Relaxed surfaces of TaTlO3 (C2/m)

Miller indices refer to the conventional cell with roughly a = 9.6 Å, b = 8.4 Å, c = 8.0 Å, beta = 95.0°. A slab's termination, or an adsorbate's site, needn't be the most stable one. Unless it was free, the lattice is the bulk crystal's, which may come from another functional.

A (001) slab (24 O, 8 Ta and 8 Tl atoms), relaxed in r2SCAN with the first 15 atoms held:
40
Lattice="6.3601 0 0 -0.8355 6.305 0 0 0 30.7038" pbc="T T F"
O 0.91 4.776 12.009
O 3.63 0.622 12.399
O 5.385 2.625 12.399
Ta 5.455 0.793 13.219
O 1.047 0.991 13.353
O 4.68 5.137 13.353
Tl 2.306 3.553 13.65
O 4.966 1.222 14.928
Tl 2.648 0.518 15.776
Tl 5.359 3.612 15.776
O 3.041 2.908 16.624
Tl 5.701 0.577 17.902
O 0.6 3.14 18.199
O 2.491 5.298 18.199
Ta 2.552 3.337 18.333
Tl 1.919 1.094 7.799
Tl 4.692 4.259 7.799
O 2.252 3.6 8.315
Tl 4.882 1.295 9.697
O -0.227 3.884 9.853
O 1.645 6.02 9.853
Ta 1.743 4.046 10.016
O 1.783 2.203 10.784
O 3.575 4.248 10.784
O 6.269 0.08 11.194
Ta 1.908 0.512 11.665
Ta 5.268 4.346 11.665
O 2.606 1.483 19.035
O 4.397 3.527 19.035
O -0.146 5.7 19.466
Ta -0.293 3.647 19.959
Ta 1.87 6.116 19.959
O 1.694 4.088 20.28
O -0.225 1.909 20.635
O 3.603 6.277 20.635
Ta 6.218 0.124 21.568
O 1.817 0.324 21.626
O 5.443 4.461 21.626
Tl 3.722 2.312 22.638
O 5.582 0.682 23.138
